Relaxed structures: amorphous Sb18Si15Te67

A learned potential made each cell by melting and quenching, and set its density. DFT then relaxed only the atoms.

A cell of the glass (Sb14Si12Te53), relaxed in r2SCAN-D3:
79
Lattice="14.1643 0 0 0 14.1643 0 0 0 14.1643" pbc="T T T"
Sb 11.681 1.482 0.21
Te 0.145 13.136 0.222
Si 8.714 10.79 0.365
Sb 3.825 2.505 0.474
Te 11.254 10.975 0.544
Te 11.445 6.863 0.745
Te 3.82 10.293 1.031
Te 5.123 5.002 1.125
Sb 4.383 13.085 1.335
Sb 7.764 2.04 1.429
Te 9.621 14.121 1.521
Te 0.602 3.048 1.556
Si 0.583 0.574 2.152
Te 1.939 6.909 2.301
Te 7.671 11.569 2.54
Sb 5.869 9.441 3.049
Sb 8.223 5.531 3.238
Te 0.714 9.167 3.322
Te 2.51 13.679 3.381
Te 10.737 8.605 3.459
Te 6.134 1.134 3.619
Te 12.891 0.637 3.848
Te 12.508 12.076 3.833
Te 9.845 3.33 3.863
Te 2.228 3.083 4.026
Si 12.972 8.069 4.584
Te 13.155 5.598 4.774
Te 6.002 4.976 4.876
Sb 1.825 5.751 4.865
Si 9.291 7.151 4.988
Te 4.578 11.03 5
Te 9.477 13.711 5.359
Sb 8.006 1.982 5.566
Te 7.523 8.834 5.689
Si 13.31 11.677 6.154
Si 12.921 9.386 6.535
Te 3.775 2.12 6.553
Si 6.385 6.769 6.604
Te 1.498 12.375 6.587
Te 6.502 12.481 6.834
Te 10.267 6.132 7.125
Te 10.645 9.967 7.531
Te 4.208 7.259 7.648
Si 10.291 13.985 7.74
Te 11.337 2.089 7.925
Si 11.852 12.2 7.919
Si 7.937 5.98 8.149
Te 0.558 8.534 8.056
Sb 1.594 1.838 8.4
Sb 4.124 4.389 8.425
Te 1.152 4.577 8.586
Si 1.123 10.951 8.636
Te 4.404 13.071 8.562
Te 7.267 3.758 8.997
Te 8.239 13.83 9.178
Te 7.141 9.835 9.676
Te 3.305 10.914 9.918
Te 13.412 12.094 9.935
Te 11.573 4.979 10.307
Te 3.729 1.809 10.424
Te 7.768 7.225 10.372
Sb 10.2 2.481 10.6
Sb 9.556 11.152 10.59
Sb 5.106 5.82 11.118
Te 11.046 8.705 11.176
Te 12.188 0.812 11.701
Te 0.39 6.923 11.705
Te 2.827 3.738 12.199
Te 3.761 7.807 12.555
Te 8.114 12.406 12.7
Sb 5.637 9.935 12.841
Te 12.566 5.121 12.9
Te 6.82 4.939 13.17
Te 2.63 13.755 13.343
Te 6.047 1.173 13.423
Te 0.309 9.112 13.367
Si 11.959 8.928 13.463
Te 9.948 3.553 13.73
Te 7.766 8.498 14.039

A cell of the glass (Sb14Si12Te53), relaxed in r2SCAN-D3:
79
Lattice="14.1643 0 0 0 14.1643 0 0 0 14.1643" pbc="T T T"
Te 11.207 4.2 0.879
Te 9.011 5.909 0.936
Te 10.124 10.251 0.934
Te 13.398 8.677 1.05
Sb 7.195 2.099 1.263
Te 3.064 11.133 1.258
Te 1.075 14.122 1.431
Si 8.963 12.476 1.464
Sb 5.436 9.713 1.841
Te 10.741 0.062 1.902
Te 4.48 1.502 1.869
Te 0.011 2.538 1.947
Sb 12.534 11.34 2.03
Te 4.483 7.08 2.083
Sb 0.659 6.56 2.232
Te 7.445 4.508 2.768
Te 12.534 5.26 3.277
Sb 10.711 8.29 3.474
Te 7.643 12.494 3.626
Sb 8.724 0.895 3.855
Te 7.948 8.585 4.256
Sb 12.744 2.085 4.36
Te 3.638 13.117 4.405
Si 3.99 7.39 4.534
Te 11.96 10.563 4.654
Te 1.448 7.259 4.862
Sb 2.059 10.814 5.069
Te 2.454 2.869 5.241
Te 13.92 13.808 5.315
Te 4.653 9.682 5.378
Te 6.261 1.759 5.729
Si 2.122 0.415 5.769
Te 9.245 5.142 5.764
Te 5.193 5.658 5.921
Te 0.053 3.455 6.379
Te 10.994 7.319 6.412
Te 10.296 0.595 6.452
Si 8.855 8.837 6.593
Te 8.922 11.326 7.06
Sb 5.544 13.246 7.309
Si 8.177 1.745 7.36
Sb 2.99 5.665 7.747
Te 14.089 8.689 7.705
Te 1.434 11.163 7.827
Si 8.993 3.871 7.937
Te 2.892 14.035 8.136
Te 7.623 8.05 8.603
Te 11.372 13.258 8.88
Te 11.216 3.879 9.095
Te 3.85 7.93 9.249
Si 7.745 10.52 9.183
Te 7.114 0.444 9.253
Te 3.636 3.45 9.423
Te 13.574 0.546 9.471
Te 5.445 11.365 9.651
Te 7.481 4.6 9.836
Te 12.508 9.137 9.865
Te 0.253 5.202 10.236
Si 9.732 4.58 11.038
Te 9.401 10.766 11.07
Si 2.567 4.829 11.23
Si 3.753 6.842 11.487
Sb 9.316 13.592 11.605
Sb 13.222 7.214 11.879
Te 10.214 6.87 11.985
Te 3.419 0.172 12.146
Sb 13.174 1.244 12.22
Te 0.615 11.61 12.197
Te 9.8 2.716 12.728
Te 6.004 6.632 12.707
Sb 3.223 10.626 12.695
Te 6.355 2.859 12.8
Te 11.82 13.027 12.859
Te 2.108 7.99 13.005
Si 1.073 13.949 13.036
Te 6.438 9.333 13.339
Te 2.182 3.806 13.514
Si 4.083 2.124 13.636
Te 7.345 13.059 13.791

A cell of the glass (Sb14Si12Te53), relaxed in r2SCAN-D3:
79
Lattice="14.1643 0 0 0 14.1643 0 0 0 14.1643" pbc="T T T"
Te 5.323 2.607 0.26
Si 8.674 13.617 0.315
Si 9.084 7.199 0.481
Te 10.432 11.856 0.612
Te 11.567 7.56 0.718
Sb 8.072 3.359 0.805
Te 13.293 1.414 1.003
Te 4.928 6.548 1.433
Te 2.624 9.75 1.371
Si 0.976 14.02 1.674
Te 6.057 11.116 1.795
Si 4.464 4.142 2.053
Te 0.793 6.276 2.105
Te 13.908 11.88 2.22
Te 1.978 3.733 2.49
Te 11.349 4.04 2.504
Si 2.89 7.538 2.515
Sb 11.592 13.536 2.536
Te 8.362 0.346 2.665
Te 8.272 6.865 2.85
Sb 11.069 6.694 3.39
Si 7.492 12.294 3.536
Te 2.311 0.637 3.686
Te 5.894 3.111 3.848
Te 9.232 10.588 4.245
Sb 3.92 11.744 4.428
Te 9.885 3.002 4.626
Te 13.582 9.159 4.73
Te 3.075 7.88 5.008
Te 5.401 9.36 5.05
Te 10.783 12.643 5.186
Te 0.077 1.314 5.351
Te 6.079 13.24 5.409
Sb 13.89 11.897 5.545
Te 5.905 4.779 6.071
Te 9.654 5.182 6.26
Te 13.613 5.466 6.315
Sb 3.146 4.285 6.388
Te 2.429 11.817 6.849
Si 13.34 7.981 6.928
Te 3.808 1.539 7.086
Te 11.858 1.951 7.675
Si 11.7 4.482 7.677
Te 10.903 8.533 7.703
Te 8.796 11.99 7.821
Te 7.946 2.064 7.953
Sb 1.34 0.339 8.1
Te 13.201 11.971 8.333
Te 4.922 7.258 8.481
Te 1.1 8.48 8.514
Si 10.948 10.929 8.618
Si 5.643 1.747 8.963
Sb 3.011 5.323 9.099
Te 0.666 2.951 9.65
Te 7.26 9.472 9.653
Sb 8.873 14.154 9.651
Te 11.231 5.276 9.988
Te 2.88 13.369 10.332
Te 6.075 13.764 10.258
Te 4.868 3.587 10.489
Sb 13.297 8.735 10.516
Sb 12.301 2.28 10.776
Sb 5.595 7.722 11.178
Sb 9.411 8.653 11.2
Te 10.764 11.128 11.164
Te 13.925 6.057 11.35
Te 13.247 13.835 11.59
Te 4.141 10.072 11.694
Si 1.471 0.283 12.09
Sb 1.961 2.86 12.219
Te 2.411 6.546 12.53
Te 0.135 10.137 12.682
Te 8.469 5.329 13.027
Te 9.262 1.511 13.129
Si 2.336 8.997 13.062
Te 13.609 3.666 13.363
Te 8.002 9.213 13.573
Te 6.451 12.768 13.707
Te 2.65 13.42 14.084

A cell of the glass (Sb14Si12Te53), relaxed in r2SCAN-D3:
79
Lattice="14.1643 0 0 0 14.1643 0 0 0 14.1643" pbc="T T T"
Te 8.759 12.634 0.402
Te 1.446 12.101 0.879
Te 11.03 5.871 0.989
Te 0.632 3.012 1.335
Te 3.235 6.511 1.436
Te 5.17 10.767 1.544
Te 10.607 1.739 1.627
Te 6.915 3.491 1.639
Sb 12.852 12.248 1.552
Sb 0.523 5.879 1.699
Si 7.638 11.118 2.063
Te 8.595 8.804 2.159
Sb 2.046 0.094 2.607
Si 12.822 2.199 2.711
Sb 5.812 1.017 2.826
Te 13.261 9.759 2.786
Sb 9.831 4.096 2.975
Te 13.54 14.079 3.766
Si 6.13 4.282 3.944
Si 3.424 7.053 3.886
Sb 10.737 9.145 3.922
Si 4.537 10.905 3.986
Te 4.076 2.824 4.178
Te 5.924 6.797 4.176
Si 7.924 12.094 4.184
Te 12.259 3.788 4.529
Te 7.832 0.403 4.712
Te 2.732 9.339 4.727
Te 10.353 11.787 4.749
Te 3.649 13.192 4.692
Te 2.023 5.481 5.233
Te 6.446 10.637 5.614
Te 7.751 3.68 5.757
Te 13.472 6.788 5.872
Te 10.562 6.833 6.026
Te 0.572 2.315 6.524
Te 13.833 9.372 6.941
Sb 7.458 6.833 7.32
Te 0.302 12.511 7.272
Te 10.99 0.433 7.352
Te 10.53 4.546 7.91
Sb 2.745 3.327 8.032
Te 4.564 1.294 8.28
Te 5.009 5.682 8.316
Sb 13.532 0.747 8.524
Te 4.111 11.238 8.456
Sb 6.553 3.35 8.823
Te 7.694 9.281 8.793
Sb 9.306 1.652 9.242
Si 0.019 8.619 9.327
Te 10.974 11.406 9.325
Te 7.518 13.516 9.277
Te 1.827 6.88 9.367
Te 12.92 3.885 9.612
Sb 1.886 12.372 9.598
Te 8.623 5.653 9.687
Te 12.066 7.53 10.119
Sb 5.259 9.023 10.196
Te 1.54 3.053 10.745
Si 9.3 12.554 10.776
Si 0.824 10.293 10.852
Si 11.34 9.689 11.131
Te 6.714 3.161 11.738
Si 2.154 6.999 11.881
Te 9.935 0.601 11.978
Te 5.833 0.545 12.121
Te 4.065 5.341 12.218
Te 5.902 11.054 12.157
Te 1.804 0.672 12.281
Te 6.362 6.899 12.265
Te 2.686 9.433 12.382
Te 12.725 0.552 12.456
Sb 12.888 3.551 12.504
Si 8.37 11.206 12.492
Te 9.471 8.955 12.642
Te 13.179 10.596 12.617
Te 10.273 4.626 12.83
Te 14.102 6.55 13.125
Te 3.899 1.412 13.959

A cell of the glass (Sb14Si12Te53), relaxed in r2SCAN-D3:
79
Lattice="14.1643 0 0 0 14.1643 0 0 0 14.1643" pbc="T T T"
Te 12.278 8.812 0.569
Te 4.336 13.517 0.873
Te 8.353 1.855 1.143
Te 0.777 4.518 1.055
Te 6.503 5.863 1.424
Sb 12.969 11.555 1.414
Sb 8.606 13.222 1.398
Si 12.665 5.211 1.799
Te 3.848 6.382 1.817
Te 0.18 0.396 1.921
Te 11.709 1.488 1.9
Si 1.092 10.516 2.155
Si 12.716 7.43 2.631
Sb 6.11 2.185 2.829
Sb 7.453 8.123 2.911
Te 5.407 10.039 2.885
Te 0.804 8.314 3.417
Te 11.664 3.672 3.565
Sb 9.996 10.106 3.792
Te 2.447 11.855 3.802
Te 2.446 1.637 3.973
Te 12.395 11.497 4.216
Te 6.438 13.945 4.307
Te 10.895 7.452 4.364
Te 0.919 4.858 4.479
Te 3.595 5.797 4.553
Sb 0.502 13.855 4.767
Te 7.412 3.538 4.952
Te 10.43 0.497 5.399
Te 6.541 7.234 5.433
Si 8.072 1.222 5.689
Sb 5.603 9.9 5.727
Te 8.757 10.692 6.207
Te 3.682 2.513 6.271
Te 13.534 2.044 6.633
Te 2.911 9.109 6.627
Te 1.365 5.467 7.215
Si 1.455 2.938 7.554
Te 12.739 11.327 7.638
Te 9.16 5.646 7.655
Te 1.987 13.209 7.687
Sb 4.772 0.012 7.839
Sb 9.963 13.241 7.943
Te 7.785 1.052 8.194
Te 12.148 8.757 8.282
Si 3.034 10.991 8.31
Sb 9.305 8.615 8.636
Te 5.367 11.612 9.036
Te 5.364 4.093 9.098
Te 5.84 7.889 9.255
Sb 3.014 7.493 9.568
Si 4.242 1.88 9.702
Te 12.296 4.641 9.685
Te 11.55 0.483 9.949
Te 1.772 2.38 10.005
Si 9.837 5.197 9.97
Sb 13.515 12.685 10.114
Te 8.865 11.179 10.23
Te 1.922 9.992 10.338
Te 13.652 6.778 11.135
Te 8.824 3.319 11.325
Si 6.54 4.419 11.335
Te 9.583 7.346 11.331
Te 6.926 14.116 11.807
Si 4.823 1.283 11.877
Sb 6.579 7.04 11.874
Te 12.635 10.747 11.951
Te 3.353 6.507 12.289
Si 10.221 11.367 12.317
Sb 13.428 4.326 12.539
Te 2.904 14.088 12.734
Te 5.117 3.41 13.18
Te 10.293 13.703 13.284
Te 6.428 10.35 13.404
Te 1.222 7.937 13.55
Te 11.113 5.011 13.995
Si 6.54 12.831 13.953
Te 9.097 9.891 14.143
Te 2.369 10.412 14.095

A cell of the glass (Sb16Si12Te55), relaxed in r2SCAN-D3:
83
Lattice="14.4008 0 0 0 14.4008 0 0 0 14.4008" pbc="T T T"
Te 0.593 6.016 0.794
Te 11.633 8.945 1.05
Te 0.648 13.363 0.998
Te 12.689 2.411 1.082
Te 8.613 3.71 1.127
Si 10.571 11.195 1.316
Sb 0.442 8.978 1.428
Si 0.62 1.472 1.469
Si 6.063 1.558 1.677
Si 12.933 4.884 1.654
Te 4.419 14.019 1.683
Si 8.374 10.66 2.034
Te 6.19 7.114 2.115
Te 8.491 1.103 2.219
Te 3.005 9.884 2.465
Si 7.133 4.895 2.833
Te 5.113 3.404 3.132
Te 11.642 12.708 3.057
Te 7.45 12.611 3.349
Sb 8.109 8.596 3.678
Te 1.418 1.878 3.82
Te 12.514 5.507 4.045
Te 13.93 8.929 4.081
Te 10.629 3.545 4.573
Te 1.962 13.663 4.608
Si 1.959 9.228 4.677
Te 8.488 5.273 4.966
Sb 5.846 9.878 5.038
Sb 9.74 12.657 5.151
Te 2.676 6.922 5.314
Te 5.113 0.203 5.694
Te 12.287 0.751 5.721
Te 10.357 9.916 5.745
Sb 14.126 12.747 6.058
Te 7.6 1.253 6.357
Te 5.185 7.504 6.464
Te 2.236 10.894 6.531
Te 3.865 3.522 6.878
Te 6.953 11.398 7.2
Sb 6.686 3.741 7.394
Te 0.087 3.833 7.45
Te 13.781 9.182 7.698
Si 8.867 9.895 7.819
Te 11.82 7.141 7.918
Te 10.181 3.659 8.213
Te 4.346 13.895 8.205
Sb 12.636 1.861 8.271
Te 0.579 13.911 8.483
Te 7.795 7.706 8.551
Te 10.73 13.161 8.581
Si 13.622 5.702 8.941
Sb 3.546 2.073 9.22
Te 0.925 7.399 9.607
Sb 8.307 0.763 9.826
Te 4.457 5.996 9.797
Te 10.028 10.774 9.91
Sb 13.13 12.411 9.941
Te 4.035 10.226 9.956
Te 6.224 2.833 10.144
Sb 6.62 9.308 10.658
Sb 10.059 4.275 10.973
Te 2.221 5.031 11.004
Te 6.896 13.044 11.062
Te 13.007 4.606 11.183
Te 10.239 7.869 11.498
Te 13.388 0.202 11.802
Si 5.456 7.233 11.753
Te 3.204 13.872 12.017
Te 9.795 1.661 12.073
Te 0.711 10.83 12.33
Sb 12.764 7.196 12.691
Sb 3.548 10.539 12.709
Te 7.154 5.711 12.783
Si 0.844 13.319 12.87
Te 3.734 7.812 13.486
Te 10.555 12.452 13.522
Te 5.959 2.141 13.615
Sb 7.799 13.095 13.716
Si 3.807 0.924 13.989
Sb 8.95 7.637 14.029
Te 2.015 2.689 14.165
Te 11.078 5.484 14.255
Te 6.997 10.367 14.306
